Relaxed structures from a DFT study of CHCCHCHC adsorbed on W(110)

They can include metastable forms and reference structures, such as a clean host or a free molecule. Learned potentials proposed many of the starting structures, and made any amorphous part.

A slab (C5H3W64), relaxed in rev-vdW-DF2 with the first 32 atoms held:
72
Lattice="10.9878 0 0 -3.6626 10.3594 0 0 0 22.5" pbc="T T F"
W 0 0 6
W 2.747 0 6
W 5.494 0 6
W 8.241 0 6
W -0.916 2.59 6
W 1.831 2.59 6
W 4.578 2.59 6
W 7.325 2.59 6
W -1.831 5.18 6
W 0.916 5.18 6
W 3.663 5.18 6
W 6.41 5.18 6
W -2.747 7.769 6
W 0 7.769 6
W 2.747 7.769 6
W 5.494 7.769 6
W 0.916 1.295 8.243
W 3.663 1.295 8.243
W 6.41 1.295 8.243
W 9.156 1.295 8.243
W 0 3.885 8.243
W 2.747 3.885 8.243
W 5.494 3.885 8.243
W 8.241 3.885 8.243
W -0.916 6.475 8.243
W 1.831 6.475 8.243
W 4.578 6.475 8.243
W 7.325 6.475 8.243
W -1.831 9.064 8.243
W 0.916 9.064 8.243
W 3.663 9.064 8.243
W 6.41 9.064 8.243
W 8.233 0.008 10.513
W 10.983 0.009 10.488
W -0.908 2.602 10.471
W 1.832 2.592 10.479
W 4.592 2.588 10.494
W 7.34 2.586 10.493
W 0.92 5.177 10.492
W 3.665 5.179 10.487
W 6.411 5.181 10.488
W 9.152 5.174 10.495
W -2.746 7.768 10.483
W -0.004 7.75 10.463
W 2.727 7.756 10.477
W 5.489 7.774 10.497
W -0.91 10.348 10.489
W 1.837 10.349 10.514
W -0.007 3.867 12.648
W 5.493 3.906 12.648
W 8.247 3.891 12.644
W -0.89 6.483 12.644
W 7.336 6.479 12.65
W -1.84 9.065 12.632
W 0.918 1.289 12.652
W 3.58 1.347 12.669
W 9.197 1.316 12.701
W 2.74 3.896 12.653
W 1.85 6.509 12.651
W 4.593 6.456 12.656
W 3.706 9.011 12.71
W 0.943 9.079 12.738
W 6.448 9.05 12.695
W 6.402 1.339 12.79
C 4.83 0.27 14.031
C 7.671 0.27 14.19
C 5.26 9.949 14.229
C 5.5 1.008 15.052
C 6.899 1.012 15.152
H 5.661 9.69 15.224
H 4.936 1.695 15.694
H 7.399 1.678 15.862

A slab (C5H3W64), relaxed in rev-vdW-DF2 with the first 32 atoms held:
72
Lattice="10.9878 0 0 -3.6626 10.3594 0 0 0 22.5" pbc="T T F"
W 0 0 6
W 2.747 0 6
W 5.494 0 6
W 8.241 0 6
W -0.916 2.59 6
W 1.831 2.59 6
W 4.578 2.59 6
W 7.325 2.59 6
W -1.831 5.18 6
W 0.916 5.18 6
W 3.663 5.18 6
W 6.41 5.18 6
W -2.747 7.769 6
W 0 7.769 6
W 2.747 7.769 6
W 5.494 7.769 6
W 0.916 1.295 8.243
W 3.663 1.295 8.243
W 6.41 1.295 8.243
W 9.156 1.295 8.243
W 0 3.885 8.243
W 2.747 3.885 8.243
W 5.494 3.885 8.243
W 8.241 3.885 8.243
W -0.916 6.475 8.243
W 1.831 6.475 8.243
W 4.578 6.475 8.243
W 7.325 6.475 8.243
W -1.831 9.064 8.243
W 0.916 9.064 8.243
W 3.663 9.064 8.243
W 6.41 9.064 8.243
W 0.001 0.001 10.479
W 5.487 0.003 10.517
W 8.246 0.009 10.483
W -0.916 2.592 10.485
W 1.836 2.588 10.498
W 4.585 2.586 10.516
W 7.326 2.609 10.48
W -1.827 5.18 10.495
W 0.913 5.187 10.479
W 3.677 5.177 10.492
W 6.423 5.176 10.479
W -0.011 7.765 10.477
W 2.733 7.779 10.493
W 5.497 7.765 10.483
W 8.239 7.768 10.492
W -0.924 10.341 10.475
W 9.175 1.291 12.643
W 8.236 3.876 12.65
W -0.909 6.494 12.644
W 1.843 6.48 12.633
W 4.577 6.473 12.647
W -1.836 9.071 12.64
W 0.88 1.296 12.664
W 3.542 1.307 12.739
W 6.432 1.31 12.727
W -0.007 3.894 12.651
W 2.696 3.93 12.675
W 5.497 3.882 12.748
W 7.317 6.448 12.651
W 3.75 9.031 12.712
W 0.926 9.109 12.745
W 6.436 9.061 12.652
C 2.529 9.892 14.042
C 4.041 3.116 14.175
C 4.943 1.953 14.257
C 4.449 0.849 15.038
C 1.478 9.951 14.972
H 3.505 3.371 15.108
H 1.302 9.177 15.727
H 3.633 0.999 15.756

A slab (C5H3W64), relaxed in rev-vdW-DF2 with the first 32 atoms held:
72
Lattice="10.9878 0 0 -3.6626 10.3594 0 0 0 22.5" pbc="T T F"
W 0 0 6
W 2.747 0 6
W 5.494 0 6
W 8.241 0 6
W -0.916 2.59 6
W 1.831 2.59 6
W 4.578 2.59 6
W 7.325 2.59 6
W -1.831 5.18 6
W 0.916 5.18 6
W 3.663 5.18 6
W 6.41 5.18 6
W -2.747 7.769 6
W 0 7.769 6
W 2.747 7.769 6
W 5.494 7.769 6
W 0.916 1.295 8.243
W 3.663 1.295 8.243
W 6.41 1.295 8.243
W 9.156 1.295 8.243
W 0 3.885 8.243
W 2.747 3.885 8.243
W 5.494 3.885 8.243
W 8.241 3.885 8.243
W -0.916 6.475 8.243
W 1.831 6.475 8.243
W 4.578 6.475 8.243
W 7.325 6.475 8.243
W -1.831 9.064 8.243
W 0.916 9.064 8.243
W 3.663 9.064 8.243
W 6.41 9.064 8.243
W 0.025 7.783 10.449
W 2.757 0.022 10.466
W 5.498 0.001 10.484
W 8.241 -0.001 10.484
W 1.812 2.594 10.507
W 4.575 2.596 10.496
W 7.314 2.576 10.465
W 10.067 2.595 10.515
W 0.911 5.178 10.5
W 3.656 5.175 10.494
W 6.415 5.172 10.494
W 9.148 5.186 10.502
W -2.735 7.772 10.503
W 2.754 7.767 10.48
W 5.496 7.754 10.475
W -3.658 10.356 10.508
W 3.672 1.283 12.64
W 5.489 3.897 12.643
W 4.572 6.482 12.643
W 0.93 9.044 12.642
W 0.881 1.231 12.734
W 6.407 1.303 12.65
W 9.1 1.335 12.672
W 0.01 3.831 12.724
W 2.706 3.857 12.663
W 8.219 3.866 12.69
W -0.828 6.474 12.671
W 1.853 6.464 12.665
W -1.712 9.03 12.679
W 3.663 9.075 12.661
W 6.311 9.121 12.678
W 7.29 6.539 12.786
C 8.899 5.467 13.97
C 7.907 8.312 14.143
C -3.198 9.78 14.171
C 8.021 5.943 15.007
C 7.538 7.274 15.078
H -3.211 10.277 15.153
H 7.542 5.229 15.688
H 6.749 7.489 15.807

A slab (C5H3W64), relaxed in rev-vdW-DF2 with the first 32 atoms held:
72
Lattice="10.9878 0 0 -3.6626 10.3594 0 0 0 22.5" pbc="T T F"
W 0 0 6
W 2.747 0 6
W 5.494 0 6
W 8.241 0 6
W -0.916 2.59 6
W 1.831 2.59 6
W 4.578 2.59 6
W 7.325 2.59 6
W -1.831 5.18 6
W 0.916 5.18 6
W 3.663 5.18 6
W 6.41 5.18 6
W -2.747 7.769 6
W 0 7.769 6
W 2.747 7.769 6
W 5.494 7.769 6
W 0.916 1.295 8.243
W 3.663 1.295 8.243
W 6.41 1.295 8.243
W 9.156 1.295 8.243
W 0 3.885 8.243
W 2.747 3.885 8.243
W 5.494 3.885 8.243
W 8.241 3.885 8.243
W -0.916 6.475 8.243
W 1.831 6.475 8.243
W 4.578 6.475 8.243
W 7.325 6.475 8.243
W -1.831 9.064 8.243
W 0.916 9.064 8.243
W 3.663 9.064 8.243
W 6.41 9.064 8.243
W 2.741 0.004 10.497
W 10.977 0.005 10.513
W -0.904 2.589 10.514
W 1.837 2.614 10.478
W 4.579 2.588 10.487
W 7.33 2.578 10.494
W -1.819 5.179 10.489
W 0.932 5.19 10.464
W 3.666 5.178 10.492
W 6.408 5.179 10.479
W 0.001 7.77 10.483
W 2.75 7.776 10.495
W 5.484 7.758 10.471
W 8.231 7.771 10.488
W 4.586 10.347 10.493
W 1.83 10.357 10.487
W 6.388 1.289 12.648
W 1.831 6.449 12.645
W -0.919 6.482 12.632
W 4.592 6.488 12.648
W 0.915 9.054 12.65
W 3.658 9.057 12.644
W 0.98 1.273 12.71
W 3.685 1.288 12.655
W -0.006 3.855 12.739
W 2.721 3.857 12.652
W 5.481 3.889 12.654
W 8.164 3.946 12.67
W 7.331 6.475 12.652
W -1.805 9.033 12.695
W 6.403 9.02 12.7
W 9.112 1.287 12.79
C 9.595 3.125 14.032
C 10.544 0.445 14.19
C -3.046 9.853 14.23
C 9.123 2.245 15.052
C 9.587 0.925 15.151
H -2.667 9.562 15.225
H 8.287 2.545 15.695
H 9.125 0.23 15.861
